Relaxed structures from a DFT study of an adlayer of atomic H on Si-terminated MnP-type RhSi(011) (axes b < a < c)

They can include metastable forms and reference structures, such as a clean host or a free molecule. Learned potentials proposed many of the starting structures, and made any amorphous part.

A slab (H32Rh48Si48), relaxed in rev-vdW-DF2 with the first 48 atoms held:
128
Lattice="13.2151 0 0 -5.5688 11.9845 0 0 0 22.5" pbc="T T F"
Si 12.645 1.027 6
Si 5.431 1.414 6
Si 7.949 4.023 6
Si 0.735 4.41 6
Si 3.253 7.019 6
Si 9.255 7.406 6
Si -1.443 10.016 6
Si 4.559 10.403 6
Rh 10.353 0.718 6.726
Rh 1.421 2.201 6.726
Rh 5.657 3.714 6.726
Rh 9.94 5.197 6.726
Rh 0.961 6.71 6.726
Rh 5.244 8.194 6.726
Rh -3.735 9.707 6.726
Rh 0.548 11.19 6.726
Rh 3.475 0.243 6.992
Rh 7.711 1.756 6.992
Rh -1.221 3.239 6.992
Rh 3.015 4.752 6.992
Rh 7.298 6.235 6.992
Rh -1.681 7.748 6.992
Rh 2.602 9.231 6.992
Rh 6.838 10.744 6.992
Si 3.701 2.543 7.718
Si 9.702 2.93 7.718
Si -0.995 5.539 7.718
Si 5.006 5.926 7.718
Si 7.524 8.535 7.718
Si 0.31 8.922 7.718
Si 2.828 11.531 7.718
Si -4.386 11.918 7.718
Si 0.161 2.173 8.795
Si 6.162 2.559 8.795
Si 8.68 5.169 8.795
Si 1.466 5.556 8.795
Si 3.984 8.165 8.795
Si -3.23 8.552 8.795
Si -0.712 11.161 8.795
Si 5.289 11.548 8.795
Rh 6.848 0.35 9.521
Rh 11.084 1.863 9.521
Rh 2.152 3.346 9.521
Rh 6.388 4.859 9.521
Rh -2.544 6.343 9.521
Rh 1.692 7.856 9.521
Rh 5.975 9.339 9.521
Rh -3.004 10.852 9.521
Rh -0.459 4.404 9.795
Rh 4.233 1.393 9.902
Rh 8.441 2.931 9.86
Rh 3.753 5.932 9.859
Rh 8.059 7.396 9.862
Rh -0.943 8.943 9.873
Rh 3.357 10.39 9.857
Rh 7.577 11.921 9.866
Si -0.289 6.726 10.447
Si 9.1 0.726 10.469
Si 1.955 1.077 10.48
Si 4.405 3.725 10.474
Si 10.482 4.072 10.455
Si 5.783 7.062 10.468
Si 8.23 9.718 10.468
Si 1.08 10.065 10.498
Si 5.681 0.338 11.587
Si 11.561 0.759 11.58
Si 0.929 3.335 11.6
Si 6.871 3.761 11.583
Si 9.475 6.293 11.584
Si 2.158 6.746 11.568
Si 4.773 9.301 11.569
Si -2.535 9.758 11.577
Rh -1.381 3.028 12.337
Rh 2.884 4.538 12.435
Rh 0.216 5.495 12.446
Rh 7.144 6.015 12.441
Rh -1.814 7.504 12.386
Rh 2.454 9.008 12.427
Rh 6.699 10.511 12.435
Rh 0.65 1.04 12.534
Rh 7.599 1.546 12.468
Rh 9.172 4.048 12.511
Rh 4.472 7.04 12.529
Rh 8.755 8.508 12.526
Rh 4.058 11.499 12.527
Rh 3.323 0.036 12.606
Rh 4.937 2.534 12.552
Rh -0.195 10.007 12.645
Si 9.965 1.852 13.358
Si 2.6 2.321 13.415
Si 5.198 4.851 13.411
Si -1.947 5.166 13.426
H 3.401 5.943 13.413
H 8.213 7.081 13.411
Si 0.534 7.741 13.372
Si 6.453 8.249 13.403
H -1.3 8.816 13.417
H 3.507 10.076 13.415
Si -4.254 10.799 13.422
Si 1.801 11.278 13.414
H 7.214 11.941 13.409
H 4.399 1.193 13.515
H 8.191 2.916 13.463
H -1.208 11.026 13.595
H -1.127 2.951 13.892
H 2.305 4.401 13.906
H 7.145 5.472 13.934
H -2.28 7.12 13.865
H 2.433 8.474 13.923
H 6.199 10.279 13.925
H 7.135 1.326 13.967
H 9.258 4.555 14.022
H 0.603 1.513 14.061
H 5.374 2.775 14.068
H 0.283 5.31 14.051
H 4.476 7.487 14.065
H -4.015 8.672 14.054
H 4.447 11.697 14.062
H -2.557 11.8 14.135
H -0.007 10.027 14.23
H 10.058 1.823 14.849
H 2.559 2.341 14.909
H 5.195 4.844 14.907
H -2.079 5.214 14.916
H 0.569 7.64 14.862
H 6.444 8.246 14.899
H -4.282 10.758 14.918
H 1.762 11.273 14.909

A slab (H32Rh48Si48), relaxed in rev-vdW-DF2 with the first 48 atoms held:
128
Lattice="13.2151 0 0 -5.5688 11.9845 0 0 0 22.5" pbc="T T F"
Si 12.645 1.027 6
Si 5.431 1.414 6
Si 7.949 4.023 6
Si 0.735 4.41 6
Si 3.253 7.019 6
Si 9.255 7.406 6
Si -1.443 10.016 6
Si 4.559 10.403 6
Rh 10.353 0.718 6.726
Rh 1.421 2.201 6.726
Rh 5.657 3.714 6.726
Rh 9.94 5.197 6.726
Rh 0.961 6.71 6.726
Rh 5.244 8.194 6.726
Rh -3.735 9.707 6.726
Rh 0.548 11.19 6.726
Rh 3.475 0.243 6.992
Rh 7.711 1.756 6.992
Rh -1.221 3.239 6.992
Rh 3.015 4.752 6.992
Rh 7.298 6.235 6.992
Rh -1.681 7.748 6.992
Rh 2.602 9.231 6.992
Rh 6.838 10.744 6.992
Si 3.701 2.543 7.718
Si 9.702 2.93 7.718
Si -0.995 5.539 7.718
Si 5.006 5.926 7.718
Si 7.524 8.535 7.718
Si 0.31 8.922 7.718
Si 2.828 11.531 7.718
Si -4.386 11.918 7.718
Si 0.161 2.173 8.795
Si 6.162 2.559 8.795
Si 8.68 5.169 8.795
Si 1.466 5.556 8.795
Si 3.984 8.165 8.795
Si -3.23 8.552 8.795
Si -0.712 11.161 8.795
Si 5.289 11.548 8.795
Rh 6.848 0.35 9.521
Rh 11.084 1.863 9.521
Rh 2.152 3.346 9.521
Rh 6.388 4.859 9.521
Rh -2.544 6.343 9.521
Rh 1.692 7.856 9.521
Rh 5.975 9.339 9.521
Rh -3.004 10.852 9.521
Rh 4.232 1.417 9.831
Rh 8.458 2.937 9.831
Rh -0.464 4.413 9.831
Rh 3.762 5.933 9.831
Rh 8.055 7.41 9.831
Rh -0.934 8.929 9.831
Rh 3.359 10.406 9.831
Rh 7.585 11.925 9.831
Si 9.108 0.719 10.494
Si 1.947 1.072 10.494
Si 4.412 3.716 10.493
Si 10.466 4.068 10.494
Si -0.284 6.712 10.494
Si 5.77 7.065 10.494
Si 8.235 9.708 10.494
Si 1.074 10.061 10.494
Si 5.622 0.291 11.548
Si 11.546 0.727 11.548
Si 0.926 3.287 11.548
Si 6.85 3.724 11.548
Si 9.445 6.283 11.548
Si 2.154 6.72 11.548
Si 4.749 9.28 11.548
Si -2.542 9.716 11.548
Rh 3.304 0.024 12.344
Rh 7.585 1.508 12.343
Rh -1.392 3.02 12.343
Rh 2.889 4.505 12.343
Rh 7.127 6.016 12.343
Rh -1.807 7.501 12.343
Rh 2.431 9.012 12.343
Rh 6.712 10.497 12.343
Rh 0.646 1.029 12.651
Rh 4.92 2.517 12.65
Rh 9.165 4.025 12.651
Rh 0.224 5.513 12.651
Rh 4.469 7.021 12.651
Rh 8.744 8.509 12.65
Rh -0.227 10.017 12.651
Rh 4.048 11.506 12.65
Si 9.976 1.848 13.433
Si 2.604 2.336 13.432
Si 5.28 4.844 13.432
Si -2.092 5.331 13.432
Si 0.584 7.84 13.432
Si 6.428 8.328 13.432
Si -4.112 10.836 13.432
Si 1.732 11.323 13.432
H 4.066 1.112 13.512
H 6.334 1.762 13.513
H -0.636 1.992 13.513
H 8.25 2.658 13.512
H -0.629 4.108 13.512
H 1.638 4.756 13.513
H 7.883 4.989 13.514
H 3.554 5.655 13.512
H 7.89 7.104 13.512
H -3.058 7.753 13.513
H 3.187 7.985 13.514
H -1.142 8.65 13.512
H 3.194 10.101 13.512
H 5.461 10.748 13.513
H -1.509 10.981 13.514
H 7.377 11.647 13.512
H 0.822 1.228 14.219
H 5.026 2.761 14.218
H 9.341 4.224 14.219
H 0.332 5.757 14.218
H 4.645 7.221 14.219
H 8.851 8.753 14.218
H -0.051 10.216 14.219
H 4.155 11.75 14.218
H 10.102 1.818 14.924
H 2.524 2.439 14.923
H 5.407 4.814 14.923
H -2.171 5.434 14.923
H 0.711 7.81 14.924
H 6.348 8.431 14.924
H -3.985 10.806 14.923
H 1.652 11.427 14.923

A slab (H38Rh48Si48), relaxed in rev-vdW-DF2 with the first 48 atoms held:
134
Lattice="13.2151 0 0 -5.5688 11.9845 0 0 0 22.5" pbc="T T F"
Si 12.645 1.027 6
Si 5.431 1.414 6
Si 7.949 4.023 6
Si 0.735 4.41 6
Si 3.253 7.019 6
Si 9.255 7.406 6
Si -1.443 10.016 6
Si 4.559 10.403 6
Rh 10.353 0.718 6.726
Rh 1.421 2.201 6.726
Rh 5.657 3.714 6.726
Rh 9.94 5.197 6.726
Rh 0.961 6.71 6.726
Rh 5.244 8.194 6.726
Rh -3.735 9.707 6.726
Rh 0.548 11.19 6.726
Rh 3.475 0.243 6.992
Rh 7.711 1.756 6.992
Rh -1.221 3.239 6.992
Rh 3.015 4.752 6.992
Rh 7.298 6.235 6.992
Rh -1.681 7.748 6.992
Rh 2.602 9.231 6.992
Rh 6.838 10.744 6.992
Si 3.701 2.543 7.718
Si 9.702 2.93 7.718
Si -0.995 5.539 7.718
Si 5.006 5.926 7.718
Si 7.524 8.535 7.718
Si 0.31 8.922 7.718
Si 2.828 11.531 7.718
Si -4.386 11.918 7.718
Si 0.161 2.173 8.795
Si 6.162 2.559 8.795
Si 8.68 5.169 8.795
Si 1.466 5.556 8.795
Si 3.984 8.165 8.795
Si -3.23 8.552 8.795
Si -0.712 11.161 8.795
Si 5.289 11.548 8.795
Rh 6.848 0.35 9.521
Rh 11.084 1.863 9.521
Rh 2.152 3.346 9.521
Rh 6.388 4.859 9.521
Rh -2.544 6.343 9.521
Rh 1.692 7.856 9.521
Rh 5.975 9.339 9.521
Rh -3.004 10.852 9.521
Rh 3.76 5.933 9.821
Rh 8.038 7.391 9.838
Rh -0.936 8.941 9.812
Rh 7.544 11.863 9.808
Rh 4.218 1.396 9.941
Rh 8.445 2.915 9.869
Rh -0.471 4.397 9.916
Rh 3.36 10.404 9.933
Si 9.228 0.718 10.511
Si 4.471 3.731 10.493
Si -0.276 6.731 10.462
Si 8.339 9.68 10.499
Si 1.029 10.132 10.499
Si 1.899 1.057 10.623
H 7.257 1.85 10.624
Si 10.477 4.062 10.568
Si 5.788 7.036 10.57
H 6.478 10.69 10.632
H 2.043 8.417 11.067
Si 5.649 0.356 11.602
Si 0.976 3.326 11.588
Si 9.427 6.334 11.576
Si 4.842 9.351 11.65
Si -2.451 9.834 11.639
Si 11.677 0.94 11.661
Si 6.984 4.037 11.711
Si 2.297 6.754 11.681
Rh 2.953 4.533 12.295
Rh -1.768 7.577 12.28
Rh 7.683 1.616 12.484
Rh 0.313 5.593 12.539
Rh 6.816 10.682 12.529
Rh 8.748 8.481 12.58
Rh -0.13 10.109 12.626
Rh 4.123 11.567 12.586
Rh 3.353 0.076 12.735
Rh 4.998 2.604 12.652
Rh -1.295 3.132 12.734
Rh 9.279 4.145 12.67
Rh 4.586 7.111 12.678
Rh 2.513 9.092 12.782
Rh 0.795 1.202 12.902
Si -2.032 5.476 13.427
Rh 7.213 6.029 13.392
H 12.755 0.079 13.496
H 6.367 2.058 13.535
Si 2.701 2.482 13.544
Si 0.339 7.912 13.544
Si 6.462 8.385 13.542
Si -4.177 10.821 13.514
Si 1.785 11.373 13.457
H 4.315 1.324 13.64
Si 9.876 1.93 13.554
H -0.372 4.41 13.65
Si 4.906 4.975 13.746
H 8.508 7.177 13.739
H 3.653 8.153 13.711
H 3.466 10.325 13.701
H -1.061 11.111 13.675
H -0.167 2.266 13.82
H 2.573 4.691 13.836
H -2.012 7.784 13.831
H 8.521 5.154 13.986
H 0.883 5.905 13.995
H -3.917 8.775 14.045
H 6.356 10.56 14.036
H 4.665 11.859 14.049
H 7.834 1.724 14.06
H 5.242 3.162 14.147
H 11.577 2.847 14.25
H 9.217 3.594 14.218
H 4.253 6.703 14.235
H 2.03 8.602 14.231
H -0.371 9.605 14.174
H -2.433 11.791 14.271
H 6.63 4.962 14.442
H 0.823 1.031 14.513
H -2.13 5.627 14.913
H 7.136 6.606 14.876
H 1.624 11.544 14.936
H 9.991 1.699 15.034
H 2.75 2.678 15.026
H 0.281 7.689 15.027
H 6.227 8.699 14.989
H -4.181 10.676 15.004
H 4.581 4.79 15.203

A slab (H38Rh48Si48), relaxed in rev-vdW-DF2 with the first 48 atoms held:
134
Lattice="13.2151 0 0 -5.5688 11.9845 0 0 0 22.5" pbc="T T F"
Si 12.645 1.027 6
Si 5.431 1.414 6
Si 7.949 4.023 6
Si 0.735 4.41 6
Si 3.253 7.019 6
Si 9.255 7.406 6
Si -1.443 10.016 6
Si 4.559 10.403 6
Rh 10.353 0.718 6.726
Rh 1.421 2.201 6.726
Rh 5.657 3.714 6.726
Rh 9.94 5.197 6.726
Rh 0.961 6.71 6.726
Rh 5.244 8.194 6.726
Rh -3.735 9.707 6.726
Rh 0.548 11.19 6.726
Rh 3.475 0.243 6.992
Rh 7.711 1.756 6.992
Rh -1.221 3.239 6.992
Rh 3.015 4.752 6.992
Rh 7.298 6.235 6.992
Rh -1.681 7.748 6.992
Rh 2.602 9.231 6.992
Rh 6.838 10.744 6.992
Si 3.701 2.543 7.718
Si 9.702 2.93 7.718
Si -0.995 5.539 7.718
Si 5.006 5.926 7.718
Si 7.524 8.535 7.718
Si 0.31 8.922 7.718
Si 2.828 11.531 7.718
Si -4.386 11.918 7.718
Si 0.161 2.173 8.795
Si 6.162 2.559 8.795
Si 8.68 5.169 8.795
Si 1.466 5.556 8.795
Si 3.984 8.165 8.795
Si -3.23 8.552 8.795
Si -0.712 11.161 8.795
Si 5.289 11.548 8.795
Rh 6.848 0.35 9.521
Rh 11.084 1.863 9.521
Rh 2.152 3.346 9.521
Rh 6.388 4.859 9.521
Rh -2.544 6.343 9.521
Rh 1.692 7.856 9.521
Rh 5.975 9.339 9.521
Rh -3.004 10.852 9.521
Rh 8.443 2.903 9.797
Rh 3.758 5.917 9.829
Rh -0.943 8.912 9.816
Rh 7.582 11.918 9.846
Rh 4.235 1.416 9.946
Rh 3.352 10.399 9.942
Rh -0.494 4.404 9.983
Rh 8.061 7.409 9.956
Si 9.219 0.718 10.526
Si 4.549 3.72 10.522
Si -0.159 6.731 10.523
Si 8.367 9.704 10.547
Si 1.957 1.074 10.601
H 7.282 1.789 10.596
Si 10.35 4.16 10.601
H 2.581 4.803 10.576
Si 5.78 7.059 10.604
H -2.091 7.784 10.604
Si 1.063 10.057 10.649
H 6.407 10.793 10.582
H -1.258 2.921 10.668
Si 9.508 6.402 11.642
Si 4.8 9.36 11.627
Si 5.698 0.398 11.661
Si 1.026 3.397 11.661
Si 7.003 3.959 11.711
Si 2.308 6.957 11.691
Si -2.41 9.978 11.675
Si 11.669 0.93 11.765
Rh 7.712 1.694 12.419
Rh 2.995 4.661 12.411
Rh -1.701 7.694 12.422
Rh 6.818 10.629 12.415
Rh 5.026 2.622 12.608
Rh 0.325 5.618 12.62
Rh 4.152 11.588 12.602
Rh 0.782 1.223 12.732
Rh 4.599 7.186 12.737
Rh 8.84 8.637 12.72
Rh 3.39 0.148 12.774
Rh 9.346 4.255 12.807
Rh 7.207 6.141 12.774
Rh 2.509 9.14 12.826
Rh -1.299 3.158 12.873
Rh -0.071 10.226 12.883
Si 2.712 2.505 13.511
Si 6.48 8.493 13.524
Si 1.871 11.536 13.536
Si 9.811 2.013 13.607
Si 5.112 4.974 13.609
Si -1.972 5.539 13.575
H -2.933 7.922 13.589
Si 0.527 7.889 13.573
H -1.125 8.875 13.569
Si -4.301 11.031 13.642
H 4.332 1.429 13.712
H 8.092 7.406 13.745
H 3.56 10.355 13.693
H -0.125 2.242 13.796
H -0.323 4.427 13.751
H 8.367 5.255 13.799
H 3.647 8.175 13.779
H -1.085 11.219 13.846
H 7.475 1.867 13.98
H 5.653 2.937 14.036
H 2.768 4.822 13.971
H 1.001 5.872 14.042
H 6.548 10.789 13.969
H 4.718 11.923 14.05
H -4.077 9.09 14.216
H 0.573 0.719 14.285
H 6.809 5.726 14.259
H 4.397 6.671 14.285
H -2.588 11.74 14.266
H 11.564 2.81 14.368
H 9.107 3.775 14.356
H 2.237 8.887 14.359
H -0.049 10.196 14.501
H 2.595 2.664 14.994
H 6.36 8.661 15.006
H 1.851 11.719 15.018
H 9.842 1.73 15.078
H 5.13 4.733 15.09
H -2.025 5.741 15.06
H 0.453 7.768 15.061
H -4.275 10.845 15.136

A slab (H38Rh48Si48), relaxed in rev-vdW-DF2 with the first 48 atoms held:
134
Lattice="13.2151 0 0 -5.5688 11.9845 0 0 0 22.5" pbc="T T F"
Si 12.645 1.027 6
Si 5.431 1.414 6
Si 7.949 4.023 6
Si 0.735 4.41 6
Si 3.253 7.019 6
Si 9.255 7.406 6
Si -1.443 10.016 6
Si 4.559 10.403 6
Rh 10.353 0.718 6.726
Rh 1.421 2.201 6.726
Rh 5.657 3.714 6.726
Rh 9.94 5.197 6.726
Rh 0.961 6.71 6.726
Rh 5.244 8.194 6.726
Rh -3.735 9.707 6.726
Rh 0.548 11.19 6.726
Rh 3.475 0.243 6.992
Rh 7.711 1.756 6.992
Rh -1.221 3.239 6.992
Rh 3.015 4.752 6.992
Rh 7.298 6.235 6.992
Rh -1.681 7.748 6.992
Rh 2.602 9.231 6.992
Rh 6.838 10.744 6.992
Si 3.701 2.543 7.718
Si 9.702 2.93 7.718
Si -0.995 5.539 7.718
Si 5.006 5.926 7.718
Si 7.524 8.535 7.718
Si 0.31 8.922 7.718
Si 2.828 11.531 7.718
Si -4.386 11.918 7.718
Si 0.161 2.173 8.795
Si 6.162 2.559 8.795
Si 8.68 5.169 8.795
Si 1.466 5.556 8.795
Si 3.984 8.165 8.795
Si -3.23 8.552 8.795
Si -0.712 11.161 8.795
Si 5.289 11.548 8.795
Rh 6.848 0.35 9.521
Rh 11.084 1.863 9.521
Rh 2.152 3.346 9.521
Rh 6.388 4.859 9.521
Rh -2.544 6.343 9.521
Rh 1.692 7.856 9.521
Rh 5.975 9.339 9.521
Rh -3.004 10.852 9.521
Rh 3.759 5.941 9.814
Rh 8.041 7.391 9.839
Rh 7.539 11.855 9.802
Rh 4.222 1.409 9.906
Rh 8.446 2.919 9.871
Rh -0.466 4.408 9.925
Rh -0.936 8.948 9.888
Rh 3.357 10.388 9.969
Si 9.231 0.729 10.515
Si 4.468 3.737 10.492
Si -0.287 6.737 10.502
Si 8.326 9.677 10.499
Si 1.024 10.13 10.5
Si 1.891 1.068 10.614
H 7.25 1.855 10.618
Si 10.479 4.071 10.571
Si 5.793 7.034 10.569
H 2.638 8.873 10.671
H 6.509 10.664 10.653
Si 5.633 0.368 11.619
Si 0.985 3.329 11.591
Si 9.448 6.352 11.584
Si 2.263 6.808 11.65
Si -2.502 9.834 11.617
Si 11.69 0.928 11.659
Si 6.978 4.043 11.713
Si 4.91 9.368 11.678
Rh 2.943 4.568 12.277
Rh -1.782 7.6 12.422
Rh 3.361 0.068 12.538
Rh 7.682 1.621 12.476
Rh 4.989 2.613 12.644
Rh 0.286 5.581 12.572
Rh 8.746 8.497 12.593
Rh -0.182 10.086 12.598
Rh 6.855 10.711 12.573
Rh 4.133 11.556 12.582
Rh -1.295 3.118 12.71
Rh 9.284 4.154 12.674
Rh 4.575 7.124 12.663
Rh 2.505 9.11 12.792
Rh 0.811 1.219 12.919
Rh 7.203 6.033 13.383
H -1.276 9.006 13.426
Si 1.771 11.372 13.419
H 12.758 0.121 13.527
Si 9.874 1.927 13.55
H 6.355 2.063 13.527
Si 2.715 2.495 13.533
Si -2.024 5.425 13.487
Si 0.491 7.863 13.46
Si 6.46 8.387 13.548
Si -4.105 10.886 13.512
H 4.258 1.277 13.559
H -0.316 4.339 13.639
H 3.618 10.26 13.634
Si 4.904 4.976 13.716
H 8.493 7.192 13.736
H 3.59 8.078 13.719
H -0.157 2.253 13.834
H 2.565 4.702 13.821
H -2.26 7.402 13.927
H 8.52 5.168 13.977
H -2.105 11.524 14.029
H 7.827 1.731 14.053
H 0.81 5.853 14.058
H -3.977 8.807 14.071
H 6.474 10.583 14.099
H 4.653 11.834 14.055
H 11.576 2.802 14.221
H 5.212 3.138 14.153
H 9.213 3.578 14.215
H 4.239 6.734 14.223
H -0.23 10.458 14.153
H 2.193 8.895 14.315
H 6.634 4.967 14.436
H 0.93 1.013 14.519
H 7.108 6.613 14.867
H 1.656 11.552 14.9
H 9.995 1.694 15.03
H 2.79 2.689 15.015
H -2.09 5.473 14.983
H 0.38 7.819 14.953
H 6.194 8.704 14.987
H -4.023 10.716 14.996
H 4.577 4.804 15.175

A slab (H38Rh48Si48), relaxed in rev-vdW-DF2 with the first 48 atoms held:
134
Lattice="13.2151 0 0 -5.5688 11.9845 0 0 0 22.5" pbc="T T F"
Si 12.645 1.027 6
Si 5.431 1.414 6
Si 7.949 4.023 6
Si 0.735 4.41 6
Si 3.253 7.019 6
Si 9.255 7.406 6
Si -1.443 10.016 6
Si 4.559 10.403 6
Rh 10.353 0.718 6.726
Rh 1.421 2.201 6.726
Rh 5.657 3.714 6.726
Rh 9.94 5.197 6.726
Rh 0.961 6.71 6.726
Rh 5.244 8.194 6.726
Rh -3.735 9.707 6.726
Rh 0.548 11.19 6.726
Rh 3.475 0.243 6.992
Rh 7.711 1.756 6.992
Rh -1.221 3.239 6.992
Rh 3.015 4.752 6.992
Rh 7.298 6.235 6.992
Rh -1.681 7.748 6.992
Rh 2.602 9.231 6.992
Rh 6.838 10.744 6.992
Si 3.701 2.543 7.718
Si 9.702 2.93 7.718
Si -0.995 5.539 7.718
Si 5.006 5.926 7.718
Si 7.524 8.535 7.718
Si 0.31 8.922 7.718
Si 2.828 11.531 7.718
Si -4.386 11.918 7.718
Si 0.161 2.173 8.795
Si 6.162 2.559 8.795
Si 8.68 5.169 8.795
Si 1.466 5.556 8.795
Si 3.984 8.165 8.795
Si -3.23 8.552 8.795
Si -0.712 11.161 8.795
Si 5.289 11.548 8.795
Rh 6.848 0.35 9.521
Rh 11.084 1.863 9.521
Rh 2.152 3.346 9.521
Rh 6.388 4.859 9.521
Rh -2.544 6.343 9.521
Rh 1.692 7.856 9.521
Rh 5.975 9.339 9.521
Rh -3.004 10.852 9.521
Rh 8.424 2.876 9.812
Rh 3.764 5.952 9.829
Rh 7.543 11.862 9.817
Rh -0.468 4.416 9.937
Rh 8.062 7.412 9.932
Rh -0.933 8.957 9.896
Rh 4.22 1.421 9.951
Rh 3.357 10.402 9.978
Si 9.237 0.739 10.535
Si 4.466 3.758 10.524
Si -0.284 6.743 10.519
Si 8.329 9.707 10.521
Si 1.023 10.15 10.526
Si 1.807 1.162 10.63
Si 10.442 4.079 10.616
Si 5.788 7.068 10.554
H 7.358 1.706 10.681
H 2.61 8.892 10.659
H 6.528 10.657 10.683
H -2.049 11.927 10.674
Si 1.018 3.414 11.629
Si 9.551 6.383 11.608
Si 5.747 0.429 11.686
Si 11.683 0.972 11.68
Si 7.041 3.97 11.675
Si 2.281 6.849 11.667
Si 4.899 9.43 11.678
Si -2.465 9.853 11.658
Rh 2.998 4.624 12.348
Rh -1.739 7.638 12.464
Rh 3.412 0.122 12.613
Rh 7.749 1.732 12.564
Rh 0.322 5.619 12.598
Rh 4.586 7.183 12.648
Rh 8.814 8.601 12.61
Rh -0.155 10.134 12.638
Rh 6.867 10.754 12.601
Rh 4.148 11.604 12.607
Rh 5.024 2.633 12.686
Rh -1.269 3.142 12.725
Rh 7.232 6.139 12.737
Rh 9.381 4.256 12.821
Rh 2.527 9.154 12.84
Rh 0.852 1.272 12.943
H 12.787 0.166 13.537
Si 0.526 7.906 13.502
Si 6.511 8.456 13.489
H -1.216 9.049 13.481
Si -4.077 10.936 13.537
Si 1.814 11.423 13.454
H 4.341 1.301 13.617
H 6.44 2.177 13.609
Si 2.748 2.55 13.578
Si 5.107 5.032 13.582
Si -1.956 5.496 13.601
Si 9.888 2.031 13.651
H -0.327 4.404 13.669
H 8.198 7.362 13.686
H 3.634 8.135 13.732
H 3.654 10.306 13.67
H 8.4 5.267 13.779
H -0.119 2.309 13.857
H 2.714 4.759 13.911
H -2.257 7.427 13.967
H 10.228 0.004 14.063
H 0.901 5.899 14.062
H -3.89 8.854 14.096
H 6.474 10.592 14.13
H -2.036 11.546 14.085
H 7.918 1.848 14.156
H 11.634 2.783 14.236
H 5.219 3.051 14.21
H 6.806 5.701 14.213
H 4.383 6.687 14.205
H -0.2 10.513 14.191
H 9.249 3.782 14.391
H 2.213 8.937 14.363
H 0.919 1.093 14.551
H 1.674 11.621 14.93
H 0.401 7.845 14.993
H 6.353 8.523 14.975
H -4 10.777 15.022
H 10.052 1.767 15.12
H 2.81 2.719 15.063
H 5.096 4.845 15.076
H -1.917 5.553 15.097
